Relaxed point defects in Mg2Al2Se3S2 (P-3m1)

Each is one defect in a periodic cell, named by the atoms that it adds and removes. Nearby atoms may have rearranged, and its site needn't be the most stable one. Unless it was free, the lattice is the bulk crystal's, which may come from another functional.

Fe in place of one Mg atom (Al14FeMg13S14Se21, charge +1, atomic moments summing to 4.5 μB), loosely relaxed in r2SCAN+rVV10:
63
Lattice="7.6287 6.6066 0 -1.9072 9.91 0 0 0 15.6836" pbc="T T T"
Se -0.017 6.602 0.005
Se 3.822 6.596 0.003
Se 1.92 9.925 0.007
Se -0.001 0.072 0.057
Se 1.845 3.27 0.055
Se 5.789 9.869 0.054
Fe -0.023 2.223 1.468
Mg 1.897 5.522 1.626
Mg 5.712 5.496 1.631
Mg 0.018 8.815 1.628
Mg 3.799 8.785 1.634
Mg 1.92 12.108 1.632
Mg 5.716 12.134 1.637
S -0.004 4.342 2.879
S 3.807 4.412 2.909
S 1.904 7.704 2.925
S 5.78 7.736 2.878
S -0.055 11.048 2.875
S 3.815 10.995 2.908
S 5.733 14.321 2.912
Al 0.008 4.381 5.064
Al 3.822 4.402 5.081
Al 1.917 7.701 5.097
Al 5.749 7.714 5.062
Al -0.007 11.02 5.057
Al 3.824 11.005 5.08
Al 5.735 14.311 5.084
Se 1.899 5.494 6.144
Se 5.726 5.513 6.135
Se 0.007 8.823 6.139
Se 3.832 8.802 6.141
Se 1.905 12.106 6.133
Se 5.734 12.105 6.137
Se 0.003 2.202 6.164
Se 0.002 4.405 9.546
Se 3.816 4.414 9.53
Se 5.717 7.717 9.546
Se -0.009 11.01 9.545
Se 3.801 11.015 9.532
Se 5.723 14.31 9.531
Se 1.904 7.713 9.555
Al -0.009 2.208 10.62
Al 1.905 5.509 10.612
Al 5.723 5.511 10.596
Al -0.014 8.811 10.617
Al 3.806 8.822 10.617
Al 1.891 12.126 10.598
Al 5.708 12.109 10.598
S -0.002 2.205 12.794
S 1.925 5.514 12.786
S 5.761 5.509 12.77
S -0.005 8.796 12.791
S 3.805 8.823 12.791
S 1.879 12.144 12.772
S 5.708 12.077 12.771
Mg 0.014 4.429 14.034
Mg 3.856 4.435 14.043
Mg 5.703 7.695 14.036
Mg 0.013 10.996 14.045
Mg 3.766 11.036 14.041
Mg 5.729 14.264 14.045
Mg 1.908 7.711 14.094
Se 3.817 13.218 15.666

Fe in place of one Mg atom (Al14FeMg13S14Se21, charge +2, atomic moments summing to 3.8 μB), relaxed in HSE06:
63
Lattice="7.6287 6.6066 0 -1.9072 9.91 0 0 0 15.6836" pbc="T T T"
Se -0.028 6.617 0
Se 3.806 6.571 0
Se 1.928 9.939 0.008
Se 0.016 0.134 0.08
Se 1.796 3.234 0.08
Se 5.78 9.865 0.062
Fe -0.039 2.234 1.6
Mg 1.873 5.544 1.663
Mg 5.682 5.517 1.673
Mg -0.004 8.84 1.663
Mg 3.782 8.826 1.651
Mg 1.891 12.128 1.671
Mg 5.688 12.153 1.654
S -0.03 4.353 2.887
S 3.777 4.425 2.908
S 1.89 7.732 2.915
S 5.764 7.765 2.885
S 3.793 11.026 2.906
S -0.092 11.076 2.895
S 5.709 14.344 2.903
Al -0.004 4.392 5.082
Al 3.808 4.407 5.082
Al 1.907 7.713 5.09
Al 5.737 7.722 5.08
Al -0.015 11.026 5.086
Al 3.814 11.013 5.08
Al 5.724 14.324 5.078
Se 1.892 5.508 6.132
Se 5.714 5.518 6.126
Se -0.004 8.825 6.135
Se 3.818 8.81 6.132
Se 1.899 12.115 6.131
Se 5.719 12.12 6.127
Se -0.008 2.211 6.16
Se 0.021 4.395 9.541
Se 5.729 7.713 9.541
Se 0.005 10.998 9.549
Se 3.814 10.997 9.542
Se 5.737 14.303 9.544
Se 3.826 4.403 9.552
Se 1.917 7.698 9.56
Al 0.004 2.199 10.604
Al 1.912 5.499 10.616
Al 5.737 5.511 10.586
Al 0.006 8.801 10.612
Al 3.817 8.803 10.613
Al 1.905 12.109 10.596
Al 5.725 12.093 10.58
S 0.026 2.185 12.778
S 1.94 5.479 12.796
S 5.815 5.515 12.766
S 0.013 8.774 12.792
S 3.823 8.793 12.792
S 5.724 12.024 12.759
S 1.905 12.134 12.776
Mg 0.026 4.386 14.006
Mg 3.918 4.446 13.961
Mg 5.736 7.705 14.007
Mg 0.033 10.977 13.994
Mg 3.777 11.003 14.002
Mg 5.756 14.191 13.96
Mg 1.925 7.685 14.053
Se 3.814 13.246 15.663

Fe in place of one Mg atom (Al14FeMg13S14Se21, charge +1, atomic moments summing to 4.5 μB), loosely relaxed in HSE06:
63
Lattice="7.6287 6.6066 0 -1.9072 9.91 0 0 0 15.6836" pbc="T T T"
Se -0.014 6.616 0.007
Se 3.811 6.593 0.003
Se 1.925 9.92 0.01
Se 0.002 0.081 0.065
Se 1.837 3.262 0.061
Se 5.792 9.866 0.058
Fe -0.014 2.216 1.482
Mg 1.897 5.514 1.614
Mg 5.712 5.503 1.621
Mg 0.016 8.816 1.62
Mg 3.809 8.788 1.621
Mg 1.916 12.104 1.623
Mg 5.725 12.127 1.623
S -0.001 4.328 2.867
S 3.811 4.406 2.886
S 1.908 7.702 2.897
S 5.792 7.742 2.866
S 3.819 11.001 2.886
S -0.066 11.053 2.861
S 5.728 14.318 2.887
Al 0.009 4.383 5.044
Al 5.748 7.71 5.043
Al 0.002 11.012 5.035
Al 3.827 4.401 5.05
Al 1.915 7.706 5.063
Al 3.822 11.005 5.051
Al 5.734 14.312 5.052
Se 0.011 2.196 6.115
Se 1.905 5.498 6.105
Se 5.728 5.511 6.106
Se 0.002 8.818 6.113
Se 3.83 8.801 6.107
Se 1.906 12.108 6.104
Se 5.731 12.108 6.102
Se 0.003 4.403 9.568
Se 3.807 4.415 9.57
Se 1.902 7.711 9.573
Se 5.716 7.723 9.569
Se -0.013 11.011 9.569
Se 3.806 11.008 9.57
Se 5.725 14.316 9.57
Al -0.01 2.209 10.644
Al 1.896 5.515 10.641
Al 5.719 5.518 10.619
Al -0.008 8.814 10.642
Al 3.801 8.813 10.643
Al 1.89 12.121 10.62
Al 5.714 12.109 10.622
S -0.002 2.208 12.811
S 1.924 5.508 12.809
S 5.76 5.514 12.788
S -0.013 8.799 12.811
S 3.809 8.828 12.811
S 1.876 12.148 12.79
S 5.705 12.077 12.791
Mg 3.76 11.041 14.05
Mg 0.009 4.429 14.051
Mg 3.86 4.437 14.052
Mg 1.907 7.713 14.095
Mg 5.704 7.7 14.051
Mg 0.01 10.998 14.055
Mg 5.725 14.261 14.053
Se 3.818 13.219 15.681

Fe in place of one Mg atom (Al14FeMg13S14Se21, atomic moments summing to 3.8 μB), relaxed in HSE06:
63
Lattice="7.6287 6.6066 0 -1.9072 9.91 0 0 0 15.6836" pbc="T T T"
Se 0.004 0.035 0.025
Se 1.886 3.295 0.014
Se -0.004 6.611 -0.001
Se 1.915 9.914 0.002
Se 5.741 9.905 0.017
Se 3.821 13.217 -0.001
Fe -0.012 2.18 1.599
Mg 1.909 5.498 1.583
Mg 5.728 5.515 1.59
Mg 0.009 8.814 1.592
Mg 3.825 8.807 1.592
Mg 1.901 12.123 1.587
Mg 5.726 12.11 1.593
S 0.007 4.365 2.862
S 3.826 4.415 2.888
S 1.91 7.703 2.885
S 5.753 7.725 2.876
S -0.017 11.028 2.872
S 3.807 11.014 2.881
S 5.73 14.316 2.888
Al 0.002 4.384 5.024
Al 3.83 4.399 5.045
Al 1.923 7.695 5.042
Al 5.726 7.711 5.035
Al 0.004 11.014 5.032
Al 3.833 11.007 5.038
Al 5.736 14.297 5.045
Se -0.001 2.195 6.111
Se 1.901 5.488 6.099
Se 5.737 5.508 6.104
Se 0.01 8.813 6.098
Se 3.812 8.813 6.116
Se 1.916 12.102 6.104
Se 5.734 12.1 6.118
Se -0.008 4.406 9.564
Se 3.811 4.412 9.573
Se 1.901 7.71 9.576
Se 5.713 7.711 9.567
Se -0.009 11.013 9.57
Se 3.807 11.016 9.566
Se 5.715 14.313 9.57
Al -0.014 2.208 10.64
Al 1.892 5.508 10.641
Al 5.715 5.513 10.643
Al -0.015 8.814 10.643
Al 3.804 8.817 10.641
Al 1.894 12.118 10.637
Al 5.71 12.114 10.639
S -0.003 2.204 12.797
S 1.905 5.512 12.798
S 5.72 5.512 12.802
S -0.008 8.818 12.801
S 3.809 8.814 12.799
S 1.906 12.121 12.795
S 5.72 12.114 12.798
Mg 0.001 4.404 14.096
Mg 3.809 4.407 14.1
Mg 1.901 7.714 14.096
Mg 5.719 7.717 14.096
Mg 0.001 11.023 14.096
Mg 3.814 11.016 14.096
Mg 5.72 14.314 14.092
Se 3.812 6.611 15.681

Br in place of one Se atom (Al14BrMg14S14Se20, charge -1), relaxed in r2SCAN+rVV10:
63
Lattice="7.6287 6.6066 0 -1.9072 9.91 0 0 0 15.6836" pbc="T T T"
Mg 1.898 5.502 1.662
Mg 3.817 8.808 1.683
Mg 1.899 12.092 1.681
Mg 5.703 12.109 1.681
Mg -0.007 2.285 1.75
Mg 5.636 5.452 1.751
Mg 0.074 8.749 1.75
S 3.757 4.368 2.935
S -0.009 4.45 2.937
S 1.954 7.678 2.946
S 5.74 7.686 2.86
S -0.031 10.982 2.854
S 3.807 11.006 2.881
S 5.715 14.331 2.857
Al 6.24 7.415 5.024
Al -0.516 10.697 5.021
Al 5.704 14.902 5.027
Al 3.728 4.242 5.141
Al -0.109 4.535 5.143
Al 3.807 11.014 5.103
Al 2.08 7.714 5.155
Se 4.018 8.783 6.026
Se 1.759 11.942 6.03
Se 5.631 12.304 6.043
Se 1.893 5.488 6.157
Se 0.004 2.407 6.267
Se 5.497 5.425 6.265
Se 0.196 8.709 6.269
Se -0.002 4.4 9.513
Se 3.796 4.406 9.518
Se 1.894 7.688 9.517
Se 5.715 7.702 9.524
Se -0.011 10.999 9.524
Se 3.802 11.006 9.451
Se 5.709 14.309 9.518
Al -0.011 2.202 10.591
Al 1.89 5.499 10.604
Al 5.703 5.5 10.59
Al -0.014 8.797 10.59
Al 3.791 8.82 10.551
Al 1.906 12.108 10.554
Al 5.698 12.094 10.551
S 3.736 8.831 12.722
S 5.716 12.036 12.723
S 1.955 12.148 12.724
S -0.006 2.174 12.765
S 1.896 5.502 12.771
S 5.726 5.518 12.763
S -0.036 8.811 12.764
Mg 5.604 7.767 13.985
Mg 0.097 11.064 13.989
Mg 5.708 14.186 13.984
Mg 0.002 4.388 14.102
Mg 3.806 4.414 14.102
Mg 1.879 7.697 14.104
Mg 3.804 11.005 14.114
Br 7.621 6.6 15.589
Se 1.881 3.271 15.67
Se -0.028 6.624 15.668
Se 3.834 6.598 15.668
Se 1.868 9.907 15.657
Se 5.728 9.871 15.655
Se 3.825 13.234 15.655

Br in place of one Se atom (Al32BrMg32S32Se47, charge +1), relaxed in r2SCAN+rVV10:
144
Lattice="15.2574 0 0 7.6287 13.2133 0 0 0 15.6836" pbc="T T T"
Br 0.001 0.001 0.001
Se 3.778 -0.001 0.002
Se 7.629 0 0.001
Se 11.48 0 0.002
Se 1.89 3.272 0.001
Se 13.369 3.272 0.001
Se 3.815 6.606 0.001
Se 11.443 6.606 0.001
Se 15.258 6.604 0.006
Se 5.74 9.941 0.001
Se 9.518 9.941 0.001
Se 13.348 9.911 0.006
Se 17.167 9.911 0.006
Mg 3.822 2.205 1.602
Mg 7.629 2.203 1.607
Mg 11.436 2.206 1.602
Mg 5.723 5.504 1.607
Mg 9.535 5.505 1.607
Mg 13.342 5.522 1.602
Mg 17.174 5.521 1.602
Mg 7.629 8.8 1.602
Mg 11.453 8.792 1.603
Mg 15.258 8.809 1.615
Mg 19.062 8.792 1.602
Mg 13.369 12.111 1.602
Mg 17.146 12.112 1.602
Mg 15.258 2.329 1.699
Mg 9.646 12.047 1.7
Mg 20.867 12.047 1.7
S 1.888 1.089 2.889
S 5.718 1.095 2.91
S 9.541 1.095 2.91
S 13.371 1.089 2.888
S 3.808 4.403 2.91
S 7.629 4.404 2.906
S 11.451 4.403 2.91
S 15.258 4.473 2.944
S 5.719 7.714 2.909
S 9.538 7.714 2.91
S 13.351 7.708 2.922
S 17.164 7.707 2.922
S 7.629 11.034 2.888
S 11.503 10.976 2.944
S 15.258 11.01 2.922
S 19.012 10.976 2.944
Al 1.905 1.098 5.062
Al 5.723 1.096 5.075
Al 9.532 1.096 5.075
Al 13.351 1.098 5.062
Al 3.812 4.406 5.075
Al 7.628 4.402 5.07
Al 11.443 4.406 5.075
Al 15.256 4.415 5.11
Al 5.716 7.705 5.075
Al 9.539 7.704 5.075
Al 13.351 7.706 5.086
Al 17.162 7.706 5.086
Al 7.627 11.011 5.061
Al 11.453 11.002 5.11
Al 15.256 11.007 5.086
Al 19.059 11.002 5.11
Se 3.807 2.196 6.137
Se 7.627 2.203 6.148
Se 11.448 2.197 6.136
Se 15.256 2.195 6.143
Se 5.723 5.502 6.148
Se 9.532 5.502 6.148
Se 7.627 8.813 6.136
Se 9.53 12.112 6.143
Se 20.981 12.112 6.143
Se 13.342 5.506 6.168
Se 17.17 5.506 6.167
Se 11.441 8.799 6.167
Se 15.256 8.807 6.163
Se 19.071 8.799 6.168
Se 13.354 12.114 6.168
Se 17.157 12.114 6.168
Se 1.905 1.1 9.544
Se 5.729 1.098 9.519
Se 9.532 1.098 9.519
Se 13.357 1.1 9.544
Se 3.815 4.413 9.518
Se 7.631 4.406 9.522
Se 11.446 4.413 9.519
Se 5.716 7.706 9.519
Se 9.545 7.706 9.518
Se 13.355 7.711 9.539
Se 17.164 7.711 9.539
Se 7.63 11.018 9.544
Se 11.439 11.016 9.55
Se 15.259 11.01 9.539
Se 19.079 11.016 9.549
Se 15.259 4.399 9.55
Al 3.827 2.21 10.576
Al 7.63 2.205 10.6
Al 11.433 2.21 10.576
Al 15.259 2.202 10.626
Al 5.724 5.506 10.6
Al 9.536 5.506 10.6
Al 13.348 5.508 10.611
Al 17.17 5.508 10.611
Al 7.63 8.797 10.576
Al 11.443 8.806 10.611
Al 15.259 8.811 10.616
Al 19.074 8.807 10.611
Al 9.536 12.114 10.625
Al 13.354 12.116 10.611
Al 17.164 12.117 10.611
Al 20.982 12.115 10.625
S 3.874 2.236 12.743
S 11.384 2.236 12.743
S 7.629 8.739 12.742
S 7.628 2.202 12.764
S 15.258 2.179 12.799
S 5.722 5.505 12.764
S 9.536 5.505 12.764
S 13.348 5.499 12.777
S 17.167 5.499 12.777
S 11.436 8.809 12.777
S 15.257 8.809 12.781
S 19.079 8.81 12.777
S 9.515 12.123 12.798
S 13.346 12.117 12.777
S 17.169 12.118 12.777
S 20.999 12.124 12.798
Mg 2.017 1.164 13.987
Mg 13.24 1.165 13.988
Mg 7.628 10.882 13.987
Mg 5.74 1.101 14.084
Mg 9.517 1.102 14.084
Mg 3.824 4.42 14.084
Mg 7.629 4.404 14.071
Mg 11.434 4.42 14.084
Mg 15.258 4.412 14.085
Mg 5.713 7.691 14.084
Mg 9.545 7.691 14.084
Mg 13.351 7.708 14.08
Mg 17.164 7.708 14.08
Mg 11.45 11.007 14.084
Mg 15.257 11.01 14.08
Mg 19.065 11.007 14.084
Se 5.719 3.302 15.68
Se 9.538 3.302 15.68
Se 7.629 6.609 15.68

Br in place of one Se atom (Al14BrMg14S14Se20, charge -1), relaxed in HSE06:
63
Lattice="7.6287 6.6066 0 -1.9072 9.91 0 0 0 15.6836" pbc="T T T"
Mg -0.005 2.285 1.743
Mg 5.634 5.449 1.746
Mg 1.9 5.501 1.65
Mg 0.075 8.746 1.747
Mg 3.821 8.81 1.678
Mg 1.901 12.087 1.674
Mg 5.7 12.11 1.672
S 5.744 7.683 2.848
S -0.03 10.979 2.843
S 5.714 14.329 2.847
S 3.753 4.362 2.916
S -0.01 4.455 2.918
S 1.96 7.674 2.927
S 3.809 11.006 2.87
Al 6.248 7.402 5.002
Al -0.519 10.691 5
Al 5.711 14.909 5.005
Al 3.726 4.238 5.118
Al -0.114 4.541 5.12
Al 2.087 7.723 5.132
Al 3.804 11.014 5.089
Se 4.033 8.778 5.985
Se 1.75 11.938 5.987
Se 5.629 12.322 5.991
Se 1.892 5.494 6.108
Se 0 2.405 6.227
Se 5.505 5.413 6.229
Se 0.197 8.71 6.238
Se -0.001 4.394 9.541
Se 3.799 4.412 9.543
Se 1.884 7.691 9.543
Se 5.71 7.703 9.548
Se -0.013 11.004 9.55
Se 3.8 11.005 9.491
Se 5.707 14.308 9.547
Al -0.015 2.199 10.617
Al 1.888 5.501 10.629
Al 5.704 5.504 10.616
Al -0.02 8.802 10.617
Al 3.786 8.816 10.577
Al 1.904 12.113 10.579
Al 5.699 12.093 10.577
S 3.734 8.838 12.742
S 5.713 12.031 12.742
S 1.96 12.149 12.744
S -0.005 2.177 12.784
S 1.895 5.502 12.791
S 5.725 5.52 12.783
S -0.035 8.81 12.784
Mg 5.603 7.769 13.995
Mg 0.099 11.065 13.997
Mg 5.706 14.184 13.993
Mg 0.002 4.39 14.113
Mg 3.805 4.415 14.114
Mg 1.881 7.697 14.115
Mg 3.804 11.005 14.131
Br 5.713 16.508 15.578
Se 1.882 3.267 15.671
Se -0.028 6.627 15.67
Se 3.837 6.599 15.67
Se 1.866 9.903 15.658
Se 5.732 9.871 15.657
Se 3.823 13.238 15.656

Cr in place of one Mg atom (Al14CrMg13S14Se21, charge +4, atomic moments summing to 2 μB), relaxed in r2SCAN+rVV10:
63
Lattice="7.6287 6.6066 0 -1.9072 9.91 0 0 0 15.6836" pbc="T T T"
Se 3.842 6.714 0.006
Se 0.045 0.137 0.062
Se 1.753 3.152 0.083
Se 5.811 9.826 0.091
Cr -0.046 2.214 1.641
Mg 5.69 5.545 1.724
Mg -0.025 8.889 1.749
Mg 5.653 12.152 1.729
Mg 1.849 5.567 1.805
Mg 3.777 8.853 1.792
Mg 1.883 12.185 1.773
S -0.065 4.312 2.895
S 3.779 4.486 2.935
S 5.786 7.795 2.917
S -0.125 11.13 2.932
S 5.705 14.354 2.914
S 1.855 7.769 2.964
S 3.754 11.055 2.952
Al -0.024 4.377 5.124
Al 3.795 4.428 5.136
Al 5.741 7.739 5.142
Al 3.795 11.023 5.149
Al 5.716 14.325 5.117
Al 1.889 7.73 5.162
Al -0.04 11.049 5.153
Se 5.711 5.526 6.145
Se -0.021 2.224 6.233
Se 1.866 5.511 6.153
Se -0.027 8.84 6.166
Se 3.811 8.816 6.171
Se 1.883 12.136 6.168
Se 5.713 12.124 6.153
Se 0.031 4.4 9.49
Se 3.838 4.395 9.483
Se 1.929 7.687 9.514
Se 5.726 7.696 9.484
Se 0.021 10.976 9.488
Se 3.826 10.991 9.479
Se 5.742 14.29 9.479
Al 0.013 2.187 10.494
Al 1.938 5.486 10.544
Al 5.748 5.494 10.512
Al 0.007 8.778 10.535
Al 3.825 8.804 10.539
Al 1.916 12.103 10.508
Al 5.73 12.089 10.509
S 0.04 2.16 12.689
S 5.836 5.498 12.716
S 0.013 8.714 12.74
S 3.849 8.799 12.746
S 5.742 12.003 12.713
S 1.892 12.111 12.714
S 1.985 5.448 12.753
Mg 0.015 10.927 13.829
Mg 0.048 4.344 13.855
Mg 3.957 4.418 13.874
Mg 1.949 7.663 13.906
Mg 5.778 7.692 13.889
Mg 3.775 11.024 13.884
Mg 5.75 14.16 13.896
Se 0.059 6.501 15.678
Se 1.892 9.958 15.678
Se 3.789 13.216 15.651

Cr in place of one Mg atom (Al14CrMg13S14Se21, charge +2, atomic moments summing to 2 μB), loosely relaxed in r2SCAN+rVV10:
63
Lattice="7.6287 6.6066 0 -1.9072 9.91 0 0 0 15.6836" pbc="T T T"
Se -0.007 6.601 0.006
Se 3.829 6.608 0.004
Se 1.923 9.907 0.004
Se 0.007 0.121 0.08
Se 1.808 3.243 0.083
Se 5.816 9.863 0.093
Cr -0.032 2.237 1.605
Mg 1.882 5.536 1.661
Mg 5.712 5.525 1.655
Mg 3.78 8.822 1.674
Mg -0.02 8.851 1.668
Mg 1.88 12.149 1.666
Mg 5.677 12.143 1.679
S -0.029 4.327 2.883
S 3.8 4.453 2.914
S 1.874 7.727 2.924
S 5.791 7.782 2.885
S 3.768 11.025 2.919
S -0.109 11.098 2.892
S 5.713 14.331 2.917
Al -0.008 4.384 5.089
Al 3.807 4.42 5.092
Al 1.9 7.717 5.103
Al 5.743 7.734 5.088
Al -0.025 11.038 5.091
Al 3.803 11.018 5.097
Al 5.72 14.326 5.095
Se 1.882 5.51 6.144
Se 5.713 5.529 6.139
Se -0.008 8.835 6.146
Se 3.815 8.811 6.145
Se 1.89 12.126 6.146
Se 5.718 12.118 6.139
Se -0.01 2.215 6.19
Se 0.017 4.397 9.529
Se 3.827 4.401 9.526
Se 1.918 7.699 9.544
Se 5.727 7.701 9.526
Se 0.006 10.992 9.528
Se 3.817 11 9.526
Se 5.74 14.297 9.528
Al 0.005 2.194 10.583
Al 1.918 5.497 10.596
Al 5.738 5.499 10.577
Al 0.003 8.798 10.604
Al 3.822 8.805 10.596
Al 1.903 12.109 10.578
Al 5.725 12.094 10.58
S 0.025 2.181 12.761
S 1.949 5.482 12.781
S 5.8 5.496 12.761
S 0.011 8.772 12.789
S 3.844 8.801 12.78
S 5.732 12.034 12.764
S 1.882 12.125 12.762
Mg 0.042 4.379 13.991
Mg 3.899 4.427 13.979
Mg 1.941 7.686 14.026
Mg 5.753 7.686 13.997
Mg 0.014 10.975 14.012
Mg 3.763 11.018 13.973
Mg 5.747 14.213 13.994
Se 3.802 13.203 15.662

Cr in place of one Mg atom (Al14CrMg13S14Se21, atomic moments summing to 3.4 μB), loosely relaxed in r2SCAN+rVV10:
63
Lattice="7.6287 6.6066 0 -1.9072 9.91 0 0 0 15.6836" pbc="T T T"
Se -0.018 6.609 0
Se 7.615 6.619 0.009
Se 1.891 9.916 0.003
Se 1.835 3.267 0.06
Cr 0.012 2.193 1.589
Mg 1.891 5.499 1.61
Mg 5.729 5.504 1.593
Mg 0.005 8.818 1.614
Mg 3.815 8.813 1.581
Mg 1.899 12.106 1.623
Mg 5.716 12.101 1.593
S -0.007 4.371 2.894
S 3.824 4.417 2.911
S 1.924 7.696 2.905
S 5.788 7.746 2.854
S 0.022 11 2.939
S 3.813 11.009 2.902
S 5.732 14.304 2.905
Al 5.776 7.731 5.035
Al 0.024 4.403 5.059
Al 3.836 4.412 5.075
Al 1.934 7.707 5.069
Al 0.049 11.006 5.092
Al 3.836 11.017 5.067
Al 5.752 14.316 5.069
Se 1.921 5.511 6.147
Se 5.747 5.53 6.12
Se 3.849 8.809 6.124
Se 5.74 12.115 6.141
Se 0.027 2.208 6.157
Se 0.027 8.799 6.161
Se 1.946 12.128 6.166
Se -0.003 4.406 9.537
Se 3.808 4.404 9.543
Se 1.9 7.699 9.543
Se 5.714 7.709 9.53
Se -0.003 11.009 9.541
Se 3.802 11.012 9.535
Se 5.716 14.315 9.525
Al -0.013 2.204 10.61
Al 1.896 5.502 10.627
Al 5.716 5.511 10.606
Al -0.013 8.807 10.613
Al 3.802 8.81 10.611
Al 1.894 12.115 10.622
Al 5.709 12.115 10.603
S -0.009 2.204 12.771
S 1.894 5.494 12.794
S 5.731 5.523 12.77
S -0.01 8.807 12.778
S 3.795 8.807 12.772
S 1.878 12.127 12.789
S 5.705 12.112 12.766
Mg -0.033 4.402 14.089
Mg 3.832 4.425 14.066
Mg 1.894 7.708 14.093
Mg 5.707 7.721 14.085
Mg -0.02 11.003 14.088
Mg 3.792 11.015 14.078
Mg 5.713 14.305 14.079
Se 3.794 6.592 15.679
Se 5.671 9.924 15.652
Se 3.788 13.229 15.674

Cr in place of one Mg atom (Al14CrMg13S14Se21, charge -2, atomic moments summing to 3.6 μB), relaxed in r2SCAN+rVV10:
63
Lattice="7.6287 6.6066 0 -1.9072 9.91 0 0 0 15.6836" pbc="T T T"
Se 3.805 6.613 0.002
Se 3.807 13.233 0
Cr 0.029 2.19 1.582
Mg 1.896 5.49 1.616
Mg 5.732 5.513 1.616
Mg 0.006 8.821 1.62
Mg 3.836 8.812 1.604
Mg 1.896 12.109 1.619
Mg 5.736 12.087 1.605
S 0.008 4.354 2.895
S 3.829 4.406 2.924
S 1.924 7.694 2.906
S 5.756 7.718 2.896
S 0.037 10.989 2.944
S 3.813 11.011 2.915
S 5.737 14.292 2.907
Al 3.853 4.432 5.098
Al 0.016 4.492 5.061
Al 1.909 7.707 5.081
Al 5.761 7.744 5.065
Al 0.017 11.037 5.101
Al 3.805 11.023 5.088
Al 5.753 14.32 5.081
Se 0.005 2.26 6.146
Se 5.764 5.53 6.14
Se 3.806 8.811 6.136
Se 1.958 5.514 6.163
Se 0.015 8.805 6.157
Se 1.924 12.135 6.165
Se 5.681 12.122 6.155
Se -0.008 4.38 9.549
Se 5.711 7.686 9.549
Se 3.806 10.984 9.547
Se 5.711 14.295 9.549
Se 3.807 4.379 9.557
Se 1.896 7.68 9.553
Se -0.004 10.985 9.552
Al -0.013 2.158 10.59
Al 1.89 5.46 10.596
Al 5.709 5.468 10.593
Al -0.014 8.765 10.595
Al 3.797 8.764 10.592
Al 1.897 12.068 10.593
Al 5.707 12.071 10.587
S -0.009 2.22 12.764
S 1.895 5.519 12.771
S 5.719 5.536 12.769
S -0.007 8.831 12.771
S 3.798 8.823 12.765
S 1.891 12.137 12.769
S 5.712 12.132 12.76
Mg -0.017 4.414 14.073
Mg 3.816 4.427 14.066
Mg 1.898 7.721 14.071
Mg 5.713 7.736 14.077
Mg -0.014 11.029 14.076
Mg 3.799 11.031 14.06
Mg 5.714 14.324 14.064
Se 5.669 9.946 15.635
Se 1.908 3.319 15.679
Se -0.008 6.615 15.68
Se 7.621 6.611 15.681
Se 1.893 9.917 15.682

Cr in place of one Mg atom (Al14CrMg13S14Se21, charge -1, atomic moments summing to 3.7 μB), relaxed in r2SCAN+rVV10:
63
Lattice="7.6287 6.6066 0 -1.9072 9.91 0 0 0 15.6836" pbc="T T T"
Se 1.881 3.304 0.016
Se 3.799 6.606 -0.001
Se 7.618 6.619 0.007
Se 1.892 9.917 -0.001
Se 3.797 13.236 0
Cr 0.031 2.183 1.585
Mg 1.896 5.492 1.615
Mg 5.731 5.508 1.614
Mg 0.009 8.818 1.624
Mg 3.83 8.81 1.597
Mg 1.898 12.104 1.626
Mg 5.728 12.089 1.6
S 0.005 4.347 2.888
S 3.827 4.405 2.918
S 1.926 7.689 2.908
S 5.775 7.726 2.88
S 3.817 11.004 2.908
S 5.739 14.291 2.906
S 0.041 10.983 2.95
Al 0.023 4.427 5.056
Al 3.844 4.411 5.088
Al 1.923 7.7 5.079
Al 5.772 7.725 5.054
Al 0.043 11.01 5.104
Al 3.824 11.013 5.078
Al 5.751 14.31 5.076
Se 1.935 5.497 6.149
Se 5.755 5.515 6.131
Se 3.827 8.802 6.13
Se 5.72 12.105 6.142
Se 0.018 2.222 6.15
Se 0.021 8.788 6.161
Se 1.941 12.123 6.169
Se -0.009 4.401 9.53
Se 3.806 4.403 9.543
Se 1.89 7.696 9.535
Se 5.71 7.707 9.528
Se -0.008 11.01 9.538
Se 3.802 11.004 9.529
Se 5.709 14.315 9.533
Al -0.018 2.196 10.601
Al 1.888 5.494 10.611
Al 5.706 5.504 10.606
Al -0.015 8.8 10.605
Al 3.795 8.794 10.601
Al 1.896 12.103 10.605
Al 5.704 12.103 10.595
S -0.009 2.214 12.766
S 1.892 5.509 12.78
S 5.719 5.537 12.773
S -0.01 8.827 12.774
S 3.793 8.819 12.765
S 1.887 12.137 12.774
S 5.707 12.127 12.76
Mg -0.027 4.41 14.087
Mg 3.818 4.426 14.077
Mg 1.895 7.717 14.087
Mg 5.707 7.736 14.089
Mg -0.015 11.023 14.089
Mg 3.793 11.028 14.073
Mg 5.711 14.316 14.077
Se 5.66 9.944 15.633
Se -0.014 6.615 15.681
